Relaxed structures: R-3m MoB2(10-11) on F-43m GaSb(110)

5 cells of MoB2(10-11) on 4 of GaSb(110), with [2-31-1] along [1-10]; the film is strained by +3.6% and −3.6% in the plane and +0.1% along its normal. The learned potential PET-MAD placed the film on the substrate, for up to three pairs of terminations. DFT then relaxed up to 6 Å on each side of the interface, with the rest of the substrate held and the rest of the film rigid, and the same atoms of each slab alone.

The interface (100 B, 44 Ga, 50 Mo and 44 Sb atoms), relaxed in r2SCAN+rVV10:
238
Lattice="8.6404 0 0 0 12.2194 0 0 0 50.4" pbc="T T F"
Sb 2.155 1.736 7.522
Sb 6.475 1.736 7.522
Sb 2.155 7.846 7.522
Sb 6.475 7.846 7.522
Ga 4.313 0.458 8.302
Ga 8.633 0.458 8.302
Ga 4.313 6.568 8.302
Ga 8.633 6.568 8.302
Ga 2.165 3.026 9.859
Ga 6.485 3.026 9.859
Ga 2.165 9.136 9.859
Ga 6.485 9.136 9.859
Sb 0.003 4.568 9.987
Sb 4.323 4.568 9.987
Sb 0.003 10.677 9.987
Sb 4.323 10.677 9.987
Ga 0.003 0.015 12.13
Ga 4.323 0.015 12.13
Sb 2.163 1.552 12.094
Sb 6.483 1.552 12.094
Ga 0.003 6.124 12.13
Ga 4.323 6.124 12.13
Sb 2.163 7.662 12.094
Sb 6.483 7.662 12.094
Ga 2.16 3.055 14.276
Ga 6.48 3.055 14.276
Sb 0 4.582 14.276
Sb 4.32 4.582 14.276
Ga 2.16 9.165 14.276
Ga 6.48 9.165 14.276
Sb 0 10.692 14.276
Sb 4.32 10.692 14.276
Ga 0 0 16.436
Ga 4.32 0 16.436
Sb 2.16 1.527 16.436
Sb 6.48 1.527 16.436
Ga 0 6.11 16.436
Ga 4.32 6.11 16.436
Sb 2.16 7.637 16.436
Sb 6.48 7.637 16.436
Ga 2.16 3.055 18.596
Ga 6.48 3.055 18.596
Sb 0 4.582 18.596
Sb 4.32 4.582 18.596
Ga 2.16 9.165 18.596
Ga 6.48 9.165 18.596
Sb 0 10.692 18.596
Sb 4.32 10.692 18.596
Ga 0 0 20.756
Ga 4.32 0 20.756
Sb 2.16 1.527 20.756
Sb 6.48 1.527 20.756
Ga 0 6.11 20.756
Ga 4.32 6.11 20.756
Sb 2.16 7.637 20.756
Sb 6.48 7.637 20.756
Ga 2.16 3.055 22.916
Ga 6.48 3.055 22.916
Sb 0 4.582 22.916
Sb 4.32 4.582 22.916
Ga 2.16 9.165 22.916
Ga 6.48 9.165 22.916
Sb 0 10.692 22.916
Sb 4.32 10.692 22.916
Sb 6.471 7.503 24.939
Ga 4.374 0.066 25.009
Ga 8.631 0.095 25.068
Sb 2.193 1.566 25.058
Ga 8.635 6.054 25.056
Sb 2.167 7.545 25.08
Sb 6.476 1.651 25.201
Ga 4.308 5.966 25.235
Ga 6.783 9.117 26.921
Sb 4.488 10.453 26.893
Ga 2.166 9.214 27.11
Ga 2.065 3.141 27.182
Sb 0.104 10.784 27.227
Sb 8.52 4.614 27.257
Ga 6.319 3.071 27.552
Sb 4.2 4.703 27.657
Ga 4.091 11.981 28.87
Sb 1.99 1.29 29.066
Sb 6.501 7.855 29.2
Ga 0.867 6.049 29.25
Sb 6.665 1.171 29.574
Sb 2.344 8.253 29.602
Ga 0.053 11.629 29.824
Ga 4.275 6.467 29.906
B 8.068 7.045 30.736
B 6.445 9.494 30.743
B 4.936 12.113 30.717
B 3.051 2.211 30.784
B 1.333 4.686 30.783
B 2.293 3.528 31.418
B 5.689 10.792 31.414
B 4.012 1.077 31.521
B 0.375 5.863 31.453
B 7.441 8.378 31.529
B 4.69 6.729 32.092
B 2.999 9.195 32.123
B 1.238 11.65 32.115
B 8.181 1.899 32.233
B 6.405 4.326 32.218
Mo 6.247 0.744 32.322
Mo 4.503 3.174 32.33
Mo 2.78 5.617 32.325
Mo 1.036 8.04 32.251
Mo 7.978 10.49 32.261
Mo 1.857 1.518 32.649
Mo 3.583 11.291 32.62
Mo 0.166 3.949 32.651
Mo 7.051 6.39 32.69
Mo 5.321 8.852 32.657
B 1.671 10.135 32.821
B 8.587 0.362 32.872
B 6.847 2.826 32.875
B 5.114 5.267 32.905
B 3.418 7.694 32.874
B 5.888 10.959 33.232
B 4.158 1.19 33.281
B 2.426 3.636 33.259
B 0.695 6.082 33.26
B 7.624 8.517 33.29
B 3.359 2.459 34.143
B 1.611 4.884 34.153
B 8.535 7.326 34.161
B 6.803 9.775 34.15
B 5.067 12.205 34.152
B 2.385 10.588 34.523
B 0.647 0.809 34.576
B 7.554 3.255 34.579
B 5.818 5.696 34.584
B 4.095 8.136 34.561
Mo 5.679 2.122 34.824
Mo 3.927 4.571 34.831
Mo 2.204 7.015 34.809
Mo 0.493 9.454 34.792
Mo 7.4 11.898 34.795
Mo 2.97 0.469 35.19
Mo 1.252 2.908 35.214
Mo 8.159 5.353 35.213
Mo 6.43 7.798 35.215
Mo 4.712 10.236 35.188
B 7.992 1.768 35.493
B 6.265 4.213 35.501
B 4.53 6.661 35.497
B 2.811 9.108 35.48
B 1.091 11.541 35.483
B 5.287 0.144 35.872
B 3.562 2.59 35.874
B 1.832 5.037 35.873
B 0.115 7.484 35.875
B 7.022 9.927 35.871
B 4.473 1.404 36.744
B 2.745 3.848 36.744
B 1.017 6.292 36.744
B 7.929 8.736 36.744
B 6.201 11.18 36.744
B 0.059 2.213 37.129
B 6.972 4.657 37.129
B 5.244 7.101 37.129
B 3.515 9.545 37.129
B 1.787 11.989 37.129
Mo 6.802 1.086 37.407
Mo 5.074 3.53 37.407
Mo 3.346 5.974 37.407
Mo 1.618 8.418 37.407
Mo 8.53 10.861 37.407
Mo 2.379 1.866 37.803
Mo 0.651 4.31 37.803
Mo 7.563 6.754 37.803
Mo 5.835 9.198 37.803
Mo 4.107 11.642 37.803
B 0.48 0.74 38.08
B 7.392 3.184 38.08
B 5.664 5.628 38.08
B 3.936 8.072 38.08
B 2.208 10.516 38.08
B 4.706 1.554 38.476
B 2.978 3.997 38.476
B 1.25 6.441 38.476
B 8.162 8.885 38.476
B 6.434 11.329 38.476
B 5.622 0.365 39.354
B 3.894 2.809 39.354
B 2.166 5.253 39.354
B 0.438 7.697 39.354
B 7.35 10.141 39.354
B 1.209 1.185 39.705
B 8.122 3.629 39.705
B 6.394 6.073 39.705
B 4.665 8.517 39.705
B 2.937 10.961 39.705
Mo 7.964 0.035 40
Mo 6.236 2.479 40
Mo 4.508 4.923 40
Mo 2.78 7.367 40
Mo 1.052 9.81 40
Mo 3.524 0.84 40.379
Mo 1.796 3.284 40.379
Mo 0.068 5.728 40.379
Mo 6.98 8.172 40.379
Mo 5.252 10.616 40.379
B 8.525 2.134 40.628
B 6.797 4.578 40.628
B 5.069 7.022 40.628
B 3.341 9.466 40.628
B 1.613 11.909 40.628
B 5.855 0.512 41.097
B 4.127 2.956 41.097
B 2.399 5.4 41.097
B 0.671 7.843 41.097
B 7.583 10.287 41.097
B 5.073 1.791 42.065
B 3.345 4.235 42.065
B 1.617 6.678 42.065
B 8.529 9.122 42.065
B 6.801 11.566 42.065
B 2.362 0.158 42.414
B 0.634 2.602 42.414
B 7.547 5.046 42.414
B 5.819 7.49 42.414
B 4.09 9.934 42.414
Mo 7.402 1.428 42.471
Mo 5.673 3.872 42.471
Mo 3.945 6.316 42.471
Mo 2.217 8.759 42.471
Mo 0.489 11.203 42.471
Mo 2.887 2.239 42.788
Mo 1.159 4.683 42.788
Mo 8.071 7.127 42.788
Mo 6.343 9.571 42.788
Mo 4.615 12.015 42.788
B 0.993 1.053 42.908
B 7.906 3.497 42.908
B 6.178 5.941 42.908
B 4.449 8.385 42.908
B 2.721 10.829 42.908

The strained slab of R-3m MoB2(10-11) alone (100 B and 50 Mo atoms), relaxed in r2SCAN+rVV10:
150
Lattice="8.6404 0 0 0 12.2194 0 0 0 25.6" pbc="T T F"
B 3.104 2.211 6.756
B 1.376 4.655 6.756
B 8.288 7.099 6.756
B 6.56 9.543 6.756
B 4.832 11.987 6.756
B 4.043 1.04 7.28
B 2.315 3.484 7.28
B 0.587 5.928 7.28
B 7.499 8.372 7.28
B 5.771 10.816 7.28
B 8.214 1.863 8.162
B 6.486 4.307 8.162
B 4.758 6.751 8.162
B 3.03 9.195 8.162
B 1.302 11.639 8.162
Mo 6.243 0.676 8.256
Mo 4.514 3.119 8.256
Mo 2.786 5.563 8.256
Mo 1.058 8.007 8.256
Mo 7.971 10.451 8.256
Mo 1.891 1.481 8.524
Mo 0.163 3.925 8.524
Mo 7.076 6.369 8.524
Mo 5.348 8.812 8.524
Mo 3.619 11.256 8.524
B 8.579 0.319 8.692
B 6.85 2.763 8.692
B 5.122 5.207 8.692
B 3.394 7.651 8.692
B 1.666 10.095 8.692
B 4.171 1.143 9.16
B 2.443 3.586 9.16
B 0.715 6.03 9.16
B 7.628 8.474 9.16
B 5.899 10.918 9.16
B 3.373 2.408 10.044
B 1.645 4.851 10.044
B 8.557 7.295 10.044
B 6.829 9.739 10.044
B 5.101 12.183 10.044
B 0.658 0.776 10.48
B 7.57 3.22 10.48
B 5.842 5.664 10.48
B 4.114 8.108 10.48
B 2.386 10.552 10.48
Mo 5.69 2.088 10.743
Mo 3.962 4.532 10.743
Mo 2.234 6.976 10.743
Mo 0.506 9.419 10.743
Mo 7.418 11.863 10.743
Mo 2.993 0.431 11.11
Mo 1.265 2.875 11.11
Mo 8.178 5.319 11.11
Mo 6.449 7.763 11.11
Mo 4.721 10.207 11.11
B 8.01 1.738 11.397
B 6.282 4.182 11.397
B 4.554 6.626 11.397
B 2.826 9.07 11.397
B 1.098 11.514 11.397
B 5.306 0.112 11.781
B 3.578 2.556 11.781
B 1.85 5 11.781
B 0.121 7.444 11.781
B 7.034 9.888 11.781
B 4.492 1.371 12.649
B 2.764 3.815 12.649
B 1.036 6.259 12.649
B 7.948 8.703 12.649
B 6.22 11.146 12.649
B 0.078 2.18 13.034
B 6.991 4.624 13.034
B 5.263 7.068 13.034
B 3.534 9.512 13.034
B 1.806 11.956 13.034
Mo 6.821 1.052 13.311
Mo 5.093 3.496 13.311
Mo 3.365 5.94 13.311
Mo 1.637 8.384 13.311
Mo 8.549 10.828 13.311
Mo 2.398 1.833 13.708
Mo 0.67 4.277 13.708
Mo 7.582 6.721 13.708
Mo 5.854 9.165 13.708
Mo 4.126 11.608 13.708
B 0.499 0.707 13.985
B 7.411 3.151 13.985
B 5.683 5.595 13.985
B 3.955 8.038 13.985
B 2.227 10.482 13.985
B 4.725 1.52 14.381
B 2.997 3.964 14.381
B 1.268 6.408 14.381
B 8.181 8.852 14.381
B 6.453 11.296 14.381
B 5.641 0.332 15.259
B 3.913 2.776 15.259
B 2.185 5.22 15.259
B 0.457 7.664 15.259
B 7.369 10.107 15.259
B 1.228 1.152 15.61
B 8.141 3.596 15.61
B 6.413 6.04 15.61
B 4.685 8.484 15.61
B 2.956 10.928 15.61
Mo 7.983 0.001 15.905
Mo 6.255 2.445 15.905
Mo 4.527 4.889 15.905
Mo 2.799 7.333 15.905
Mo 1.071 9.777 15.905
Mo 3.543 0.807 16.283
Mo 1.815 3.251 16.283
Mo 0.087 5.695 16.283
Mo 6.999 8.139 16.283
Mo 5.271 10.582 16.283
B 8.544 2.1 16.532
B 6.816 4.544 16.532
B 5.088 6.988 16.532
B 3.36 9.432 16.532
B 1.632 11.876 16.532
B 5.874 0.478 17.002
B 4.146 2.922 17.002
B 2.418 5.366 17.002
B 0.69 7.81 17.002
B 7.602 10.254 17.002
B 5.092 1.757 17.97
B 3.364 4.201 17.97
B 1.636 6.645 17.97
B 8.548 9.089 17.97
B 6.82 11.533 17.97
B 2.381 0.124 18.319
B 0.653 2.568 18.319
B 7.566 5.012 18.319
B 5.838 7.456 18.319
B 4.109 9.9 18.319
Mo 7.421 1.394 18.376
Mo 5.692 3.838 18.376
Mo 3.964 6.282 18.376
Mo 2.236 8.726 18.376
Mo 0.508 11.17 18.376
Mo 2.906 2.206 18.693
Mo 1.178 4.649 18.693
Mo 8.09 7.093 18.693
Mo 6.362 9.537 18.693
Mo 4.634 11.981 18.693
B 1.012 1.02 18.813
B 7.925 3.464 18.813
B 6.197 5.908 18.813
B 4.469 8.352 18.813
B 2.741 10.795 18.813
